Relaxed surfaces of BiLi7Mg (P3m1)

Miller indices refer to the conventional cell with roughly a = 4.8 Å, c = 8.7 Å. A slab's termination, or an adsorbate's site, needn't be the most stable one. Unless it was free, the lattice is the bulk crystal's, which may come from another functional.

A (0001) slab (1 Bi, 7 Li and 1 Mg atoms), relaxed in RPBE with the first 5 atoms held:
9
Lattice="4.8069 0 0 -2.4035 4.1629 0 0 0 22.7253" pbc="T T F"
Li 2.403 1.388 6.12
Li 0 0 7.18
Mg 0 2.775 8.059
Li 2.403 1.388 9.037
Li 0 0 10.16
Li 0 2.775 11.319
Li 2.403 1.388 12.482
Bi 0 0 13.003
Li 0 2.775 14.047

A (0001) slab (1 Bi, 7 Li and 1 Mg atoms), relaxed in RPBE with the first 5 atoms held:
9
Lattice="4.8069 0 0 -2.4035 4.1629 0 0 0 22.7253" pbc="T T F"
Li 0 2.775 6.15
Bi 0 0 7.209
Li 2.403 1.388 7.727
Li 0 2.775 8.862
Li 0 0 10.065
Li 2.403 1.388 11.066
Mg 0 2.775 12.115
Li 0 0 13.014
Li 2.403 1.388 14.031

A (0001) slab with N added as an adsorbate (3 Bi, 21 Li, 3 Mg and 1 N atoms), relaxed in RPBE with the first 15 atoms held:
28
Lattice="0 8.3259 0 -7.2104 4.1629 0 0 0 22.7253" pbc="T T F"
Li -4.807 2.775 6.15
Li 0 2.775 6.15
Li -2.403 6.938 6.15
Bi 0 0 7.209
Bi -2.403 4.163 7.209
Bi -4.807 8.326 7.209
Li -2.403 1.388 7.727
Li -4.807 5.551 7.727
Li 0 5.551 7.727
Li -4.807 2.775 8.862
Li 0 2.775 8.862
Li -2.403 6.938 8.862
Li 0 0 10.065
Li -2.403 4.163 10.065
Li -4.807 8.326 10.065
Li -2.45 1.435 10.946
Li -0.064 5.567 10.946
Li -4.763 5.525 11.51
Mg -0.016 2.785 11.973
Mg -2.168 7.129 12.149
Mg -4.854 10.802 12.149
Li -2.427 4.176 12.811
N -5.761 6.102 13.066
Li -6.841 4.524 13.185
Li -4.935 7.825 13.185
Li -0.092 5.759 13.92
Li -2.63 9.689 13.92
Li -4.513 5.381 14.26

A (0001) slab with N added as an adsorbate (3 Bi, 21 Li, 3 Mg and 1 N atoms), relaxed in RPBE with the first 15 atoms held:
28
Lattice="0 8.3259 0 -7.2104 4.1629 0 0 0 22.7253" pbc="T T F"
Li -4.807 2.775 6.15
Li 0 2.775 6.15
Li -2.403 6.938 6.15
Bi 0 0 7.209
Bi -2.403 4.163 7.209
Bi -4.807 8.326 7.209
Li -2.403 1.388 7.727
Li -4.807 5.551 7.727
Li 0 5.551 7.727
Li -4.807 2.775 8.862
Li 0 2.775 8.862
Li -2.403 6.938 8.862
Li 0 0 10.065
Li -2.403 4.163 10.065
Li -4.807 8.326 10.065
Li -2.342 9.628 10.874
Li -7.136 9.726 11.071
Li -5.009 5.506 11.859
Mg -4.546 2.784 11.975
Mg -2.342 6.97 11.965
Mg -0.45 2.97 12.316
Li -4.945 8.324 12.983
Li -6.913 12.316 13.03
N -5.008 4.179 13.469
Li -3.06 4.476 13.586
Li -2.319 9.42 13.875
Li -5.488 5.758 14.41
Li -5.085 11.057 14.683

A (0001) slab (3 Bi, 21 Li and 3 Mg atoms), relaxed in RPBE with the first 15 atoms held:
27
Lattice="0 8.3259 0 -7.2104 4.1629 0 0 0 22.7253" pbc="T T F"
Li -4.807 2.775 6.15
Li 0 2.775 6.15
Li -2.403 6.938 6.15
Bi 0 0 7.209
Bi -2.403 4.163 7.209
Bi -4.807 8.326 7.209
Li -2.403 1.388 7.727
Li -4.807 5.551 7.727
Li 0 5.551 7.727
Li -4.807 2.775 8.862
Li 0 2.775 8.862
Li -2.403 6.938 8.862
Li 0 0 10.065
Li -2.403 4.163 10.065
Li -4.807 8.326 10.065
Li -4.8 5.547 11.083
Li -0.002 5.561 11.056
Li -2.413 9.71 11.056
Mg -0.014 2.783 12.092
Mg -2.394 6.946 12.115
Mg -4.809 11.089 12.115
Li -7.197 4.181 12.995
Li -2.41 4.167 12.989
Li -4.816 8.305 12.995
Li -2.404 1.396 13.997
Li -0.008 5.547 13.997
Li -4.811 5.553 14.019

A (0001) slab (4 Bi, 28 Li and 4 Mg atoms), relaxed in r2SCAN+rVV10 with the first 18 atoms held:
36
Lattice="4.7261 0 0 0 8.1859 0 0 0 32.4717" pbc="T T F"
Li 0 2.729 12.633
Li 2.363 6.822 12.633
Li 2.363 1.364 13.349
Li 0 5.457 13.349
Bi 0 0 14.367
Bi 2.363 4.093 14.367
Li 0 2.729 15.444
Li 2.363 6.822 15.444
Li 2.363 1.364 16.236
Li 0 5.457 16.236
Li 0 0 17.27
Li 2.363 4.093 17.27
Mg 0 2.729 18.55
Mg 2.363 6.822 18.55
Li 2.363 1.364 19.281
Li 0 5.457 19.281
Li 0 0 20.434
Li 2.363 4.093 20.434
Li 2.363 1.285 7.593
Li 0 7.601 8.185
Li 2.363 4.405 8.272
Mg 0 2.481 9.258
Mg 2.363 6.99 9.743
Li 0 5.276 10.18
Li 2.363 1.556 10.428
Li 2.363 4.171 11.425
Li 0 8.149 11.433
Li 0 2.662 21.641
Li 2.363 6.89 21.659
Li 0 5.447 22.086
Li 2.363 1.411 22.684
Bi 0 8.115 23.326
Bi 2.363 4.188 23.508
Li 0 2.536 24.439
Li 2.363 7.075 24.374
Li 0 5.464 24.654

A (0001) slab (2 Bi, 14 Li and 2 Mg atoms), relaxed in r2SCAN+rVV10 with the first 8 atoms held:
18
Lattice="4.7261 0 0 -2.3631 4.0929 0 0 0 31.6803" pbc="T T F"
Li 0 2.729 12.633
Li 2.363 1.364 13.349
Bi 0 0 14.367
Li 0 2.729 15.444
Li 2.363 1.364 16.236
Li 0 0 17.27
Mg 0 2.729 18.55
Li 2.363 1.364 19.281
Li 2.363 1.364 7.521
Li 0 0 8.595
Mg 0 2.729 9.497
Li 2.363 1.364 10.37
Li 0 0 11.463
Li 0 0 20.465
Li 0 2.729 21.735
Li 2.363 1.364 22.833
Bi 0 0 23.279
Li 0 2.729 24.415

A (10-10) slab (3 Bi, 21 Li and 3 Mg atoms), relaxed in r2SCAN+rVV10 with the first 12 atoms held:
27
Lattice="4.7261 0 0 0 9.0059 0 0 0 26.7388" pbc="T T F"
Li 2.363 1.841 11.323
Li 2.363 4.886 11.323
Li 2.363 7.96 11.323
Li 0 2.875 12.687
Li 0 6.04 12.687
Bi 0 8.978 12.687
Li 2.363 1.05 14.052
Mg 2.363 4.155 14.052
Li 2.363 7.244 14.052
Li 0 1.841 15.416
Li 0 4.886 15.416
Li 0 7.96 15.416
Li 0 8.954 7.28
Li 2.363 2.762 8.561
Li 2.363 6.084 8.633
Bi 2.363 8.941 8.667
Li 0 1.155 9.928
Mg 0 4.266 9.907
Li 0 7.386 9.922
Li 2.363 2.914 16.739
Li 2.363 5.981 16.794
Bi 2.363 8.949 16.92
Li 0 1.155 17.982
Li 0 7.243 18.12
Mg 0 4.161 18.264
Li 2.363 2.248 19.399
Li 2.363 5.419 19.694

A (10-11) slab (3 Bi, 21 Li and 3 Mg atoms), relaxed in r2SCAN+rVV10 with the first 9 atoms held:
27
Lattice="4.7261 0 0 2.3631 9.8923 0 0 0 25.2633" pbc="T T F"
Li 2.363 4.425 10.956
Li 4.726 2.111 11.403
Mg 4.726 9.723 11.866
Li 2.363 7.053 12.15
Bi 4.726 4.787 12.619
Li 2.363 2.644 13.144
Li 2.363 9.825 13.41
Li 4.726 7.429 13.82
Li 2.363 5.203 14.307
Li 4.727 5.88 7.329
Li 2.363 3.76 7.791
Mg 4.726 1.666 8.111
Li 4.728 8.901 8.28
Bi 2.364 6.499 8.771
Li 4.726 4.319 9.57
Li 2.363 1.602 9.698
Li 2.364 9.136 10.053
Li 4.727 6.946 10.481
Li 4.725 2.737 14.756
Li 2.363 0.402 15.157
Mg 2.363 8.024 15.599
Li 4.726 5.475 15.721
Bi 2.361 3.061 16.485
Li 4.726 0.917 16.927
Li 4.726 8.038 17.44
Li 2.362 5.777 17.497
Li 4.725 3.769 17.908

A (11-20) slab (5 Bi, 35 Li and 5 Mg atoms), relaxed in r2SCAN+rVV10:
45
Lattice="8.1859 0 0 0 9.0059 0 0 0 23.9122" pbc="T T F"
Li 5.467 4.685 6.784
Li 0.054 2.814 7.184
Li 2.558 1.222 7.335
Li 0.025 6.103 7.311
Li 2.583 7.319 7.346
Bi 8.178 8.977 7.299
Li 5.59 1.665 7.407
Mg 2.723 4.269 7.409
Li 5.64 7.683 7.361
Mg 6.695 4.218 9.371
Li 4.143 6.045 9.535
Bi 4.116 8.963 9.532
Li 4.073 2.819 9.583
Li 6.839 1.062 9.658
Li 1.252 1.886 9.665
Li 1.267 4.904 9.68
Li 6.937 7.313 9.676
Li 1.381 8.04 9.654
Bi 0.002 0.029 11.956
Li 2.732 1.06 11.956
Li 5.456 1.865 11.956
Li 8.107 3.026 11.956
Mg 2.814 4.152 11.956
Li 5.574 4.844 11.956
Li 8.176 6.068 11.956
Li 2.736 7.185 11.956
Li 5.458 7.927 11.956
Li 1.252 1.886 14.247
Li 1.267 4.904 14.232
Li 6.937 7.313 14.237
Li 6.839 1.062 14.254
Li 4.073 2.819 14.329
Li 1.381 8.04 14.259
Li 4.143 6.045 14.378
Bi 4.116 8.963 14.38
Mg 6.695 4.218 14.541
Li 5.59 1.665 16.505
Mg 2.723 4.269 16.504
Li 2.558 1.222 16.578
Li 0.025 6.103 16.601
Li 2.583 7.319 16.567
Li 5.64 7.683 16.552
Bi 8.178 8.977 16.613
Li 0.054 2.814 16.729
Li 5.467 4.685 17.128

A (01-13) slab (5 Bi, 35 Li and 5 Mg atoms), relaxed in r2SCAN+rVV10 with the first 9 atoms held:
45
Lattice="4.7261 0 0 -2.3631 15.2274 0 0 0 24.4652" pbc="T T F"
Mg 0 6.858 12.142
Li 2.363 11.985 12.071
Li 2.363 1.721 12.225
Li 0 10.173 12.236
Li 0 13.509 12.301
Bi 2.363 15.211 12.287
Li 0 3.289 12.394
Li 2.363 5.001 12.367
Li 2.363 8.391 12.359
Li 0.001 7.194 7.183
Li 0.001 10.123 7.177
Mg 0.001 0.116 7.434
Li 2.364 1.763 7.396
Li 0.001 3.485 7.538
Li 2.364 5.573 7.472
Bi 2.364 8.628 7.515
Li 0.001 13.608 7.58
Li 2.364 11.694 7.872
Li 0.001 8.645 9.564
Mg 2.364 3.527 9.717
Li 0.001 5.171 9.832
Bi 0.001 11.846 9.833
Li 0.001 1.702 9.946
Li 2.364 6.926 9.888
Li 2.364 13.611 9.857
Li 2.364 0.023 9.955
Li 2.364 10.062 10.023
Li 2.362 0.072 14.363
Li -0.001 5.102 14.557
Bi 2.362 3.323 14.737
Li -0.001 8.243 14.693
Mg 2.362 10.131 14.654
Li -0.002 11.728 14.733
Li 2.362 13.562 14.715
Li -0.001 1.535 14.811
Li 2.362 6.568 14.885
Li -0.001 3.572 16.747
Mg -0.001 13.594 16.83
Li 2.362 1.492 16.888
Bi -0.002 6.609 17.031
Li -0.002 9.789 16.955
Li 2.362 8.091 17.198
Li 2.362 11.768 17.192
Li 2.362 5.147 17.36
Li 2.362 15.115 17.741

A (01-11) slab (3 Bi, 21 Li and 3 Mg atoms), relaxed in r2SCAN+rVV10 with the first 11 atoms held:
27
Lattice="4.7261 0 0 -2.3631 9.8923 0 0 0 25.39" pbc="T T F"
Li 0 2.805 10.708
Li 0 8.853 10.956
Li 2.363 4.311 11.522
Li 0 0.177 11.902
Mg 0 6.04 12.234
Bi 2.363 1.668 12.723
Li 2.363 7.271 13.174
Li 0 3.214 13.519
Li 0 8.885 13.939
Li 2.363 4.499 14.434
Li 0 0.654 14.682
Li 2.363 7.14 7.545
Li 0 2.448 7.789
Li 0 8.791 8.137
Mg 2.363 4.321 8.614
Bi 2.363 9.812 9.054
Li 0 5.698 9.269
Li 2.363 1.479 9.692
Li 2.363 7.194 10.308
Li 0 6.046 15.142
Li 2.363 1.968 15.7
Mg 2.363 7.7 16.113
Bi 0 3.47 16.392
Li 0 9.04 16.895
Li 2.363 4.626 17.213
Li 0 0.948 17.614
Li 0 6.231 17.841

A (01-12) slab (4 Bi, 28 Li and 4 Mg atoms), relaxed in r2SCAN+rVV10 with the first 13 atoms held:
36
Lattice="4.7261 0 0 0 12.1702 0 0 0 26.0575" pbc="T T F"
Li 0 1.062 11.22
Bi 2.363 2.733 11.545
Li 0 4.447 11.83
Li 2.363 5.951 12.307
Li 0 7.633 12.621
Mg 2.363 9.498 12.77
Li 0 10.957 13.287
Li 2.363 0.558 13.521
Li 0 2.367 13.721
Li 2.363 3.815 14.249
Bi 0 5.485 14.574
Li 2.363 7.2 14.859
Li 0 8.704 15.336
Li 0 4.845 7.258
Li 2.363 7.016 7.635
Li 0 9.188 7.963
Li 2.363 10.87 7.964
Li 2.363 1.69 8.313
Bi 0 0.029 8.534
Li 0 2.956 9.484
Li 2.363 4.779 9.552
Mg 0 6.643 9.652
Li 2.363 8.3 10.162
Li 2.363 11.904 10.545
Li 0 10.094 10.584
Li 2.363 10.331 15.535
Mg 0 0.013 15.869
Li 2.363 1.547 16.366
Li 0 3.408 16.537
Li 2.363 5.368 16.606
Bi 2.363 8.27 17.5
Li 0 6.656 17.667
Li 0 9.645 17.943
Li 2.363 11.328 18.08
Li 0 1.223 18.594
Mg 2.363 3.208 18.588

A (20-23) slab (7 Bi, 49 Li and 7 Mg atoms), relaxed in r2SCAN+rVV10 with the first 27 atoms held:
63
Lattice="4.7261 0 0 2.3631 21.7989 0 0 0 24.8309" pbc="T T F"
Li 4.726 9.817 10.63
Li 2.363 12.247 10.636
Li 4.726 19.478 10.612
Li 2.363 2.685 10.722
Li 4.726 5.04 10.677
Li 2.363 7.54 10.73
Bi 2.363 17.165 10.687
Mg 4.726 0.359 10.788
Li 4.726 14.964 10.837
Li 2.363 0.195 12.327
Li 4.726 7.426 12.303
Li 2.363 19.563 12.321
Bi 2.363 5.113 12.377
Li 4.726 12.432 12.413
Li 2.363 14.787 12.368
Li 4.726 17.287 12.421
Li 4.726 2.912 12.528
Mg 2.363 10.106 12.479
Li 2.363 7.511 14.012
Li 4.726 9.942 14.018
Li 2.363 17.172 13.994
Li 4.726 0.379 14.104
Li 2.363 2.735 14.059
Li 4.726 5.235 14.112
Bi 4.726 14.86 14.068
Li 2.363 12.659 14.219
Mg 4.726 19.853 14.17
Li 2.363 18.146 6.645
Li 4.726 14.667 6.89
Li 2.363 21.424 6.969
Li 2.363 12.238 7.159
Li 2.363 7.402 7.332
Bi 4.726 19.595 7.317
Mg 2.363 2.795 7.351
Li 4.726 4.928 7.378
Li 4.726 9.915 7.353
Li 2.363 0.092 8.893
Li 4.726 2.433 8.908
Bi 4.726 7.423 8.901
Li 4.726 17.23 8.881
Mg 4.726 12.494 8.994
Li 2.363 14.839 8.982
Li 2.363 19.54 9.044
Li 2.363 9.846 9.072
Li 2.363 5.177 9.193
Li 2.363 5.243 15.625
Li 4.726 12.52 15.72
Li 2.363 0.541 15.759
Li 4.726 17.135 15.784
Li 2.363 19.653 15.777
Bi 4.726 2.777 15.883
Mg 4.726 7.817 15.883
Li 2.363 10.127 15.857
Li 2.363 14.854 15.884
Li 4.726 5.259 17.397
Bi 2.363 12.477 17.4
Li 4.726 0.265 17.467
Li 2.363 2.964 17.456
Mg 2.363 17.452 17.624
Li 4.726 19.685 17.57
Li 2.363 7.603 17.732
Li 4.726 10.749 17.814
Li 4.726 14.136 17.985

A (20-21) slab (6 Bi, 42 Li and 6 Mg atoms), relaxed in r2SCAN+rVV10 with the first 22 atoms held:
54
Lattice="4.7261 0 0 2.3631 18.4709 0 0 0 27.748" pbc="T T F"
Li 4.726 0.989 11.425
Li 4.726 14.637 11.728
Li 2.363 9.066 11.861
Li 4.726 4.075 12.126
Li 4.726 17.378 12.351
Li 2.363 12.035 12.536
Bi 4.726 6.941 12.777
Mg 2.363 1.935 13.039
Li 2.363 15.033 13.217
Li 4.726 9.771 13.42
Li 2.363 4.948 13.723
Li 2.363 17.848 13.856
Li 4.726 12.857 14.122
Li 2.363 7.689 14.346
Li 4.726 2.346 14.531
Bi 4.726 15.723 14.773
Mg 2.363 10.717 15.034
Li 4.726 5.344 15.212
Li 2.363 0.083 15.416
Li 2.363 13.73 15.719
Li 4.726 8.159 15.852
Li 2.363 3.169 16.117
Li 4.726 8.164 7.51
Li 2.363 4.942 8.164
Bi 2.363 7.731 8.836
Mg 4.726 2.872 9.037
Li 2.363 10.537 9.325
Li 4.726 15.734 9.289
Li 4.726 5.967 9.699
Li 2.363 0.336 9.803
Li 2.363 13.745 10.195
Li 4.726 8.673 10.355
Li 2.363 3.239 10.536
Bi 2.363 16.63 10.659
Mg 4.726 11.746 10.935
Li 2.363 6.209 11.252
Li 2.363 16.458 16.339
Li 4.726 11.09 16.602
Bi 2.363 5.992 16.912
Mg 4.726 1.015 17.035
Li 4.726 14.167 17.253
Li 2.363 8.919 17.399
Li 4.726 4.027 17.73
Li 4.726 17.033 17.654
Li 2.363 11.914 18.14
Li 4.726 6.943 18.2
Li 2.363 1.407 18.842
Bi 2.363 14.805 18.894
Mg 4.726 9.793 19.195
Li 2.363 17.675 19.343
Li 4.726 12.851 19.724
Li 2.363 7.671 19.847
Li 4.726 15.808 20.15
Li 2.363 10.709 20.839

A (10-13) slab (5 Bi, 35 Li and 5 Mg atoms), relaxed in r2SCAN+rVV10 with the first 15 atoms held:
45
Lattice="4.7261 0 0 2.3631 15.2274 0 0 0 25.6807" pbc="T T F"
Li 4.726 0.69 11.131
Li 4.726 10.816 11.096
Li 2.363 5.808 11.189
Li 4.726 8.147 12.071
Li 2.363 3.184 12.225
Mg 2.363 13.284 12.155
Li 2.363 10.327 12.736
Bi 4.726 5.31 12.816
Li 2.363 0.272 12.867
Li 2.363 7.515 13.516
Li 4.726 2.508 13.609
Li 4.726 12.617 13.551
Li 2.363 4.847 14.492
Mg 4.726 9.984 14.575
Li 2.363 15.111 14.646
Li 2.363 11.646 6.647
Mg 4.725 5.153 7.344
Li 4.726 14.859 7.319
Li 4.726 1.951 7.889
Li 2.363 6.993 8.04
Bi 4.726 12.104 7.99
Li 2.363 3.985 8.536
Li 4.726 9.273 8.608
Li 2.363 13.971 8.84
Li 2.363 11.328 9.563
Mg 2.363 1.382 9.721
Li 4.726 6.611 9.868
Li 4.726 3.64 10.43
Bi 2.364 8.609 10.397
Li 4.727 13.651 10.381
Li 4.726 6.984 15.144
Li 2.363 12.16 15.229
Bi 2.363 2.033 15.269
Li 4.727 4.191 15.94
Li 2.363 9.204 15.964
Li 4.726 14.555 16.104
Li 4.725 11.966 16.903
Li 4.726 1.368 17.07
Mg 2.363 6.563 17.06
Li 2.363 3.623 17.651
Li 4.726 8.659 17.655
Bi 2.363 13.732 17.662
Li 2.362 10.899 18.294
Li 4.726 5.565 18.72
Li 4.726 14.291 19.004
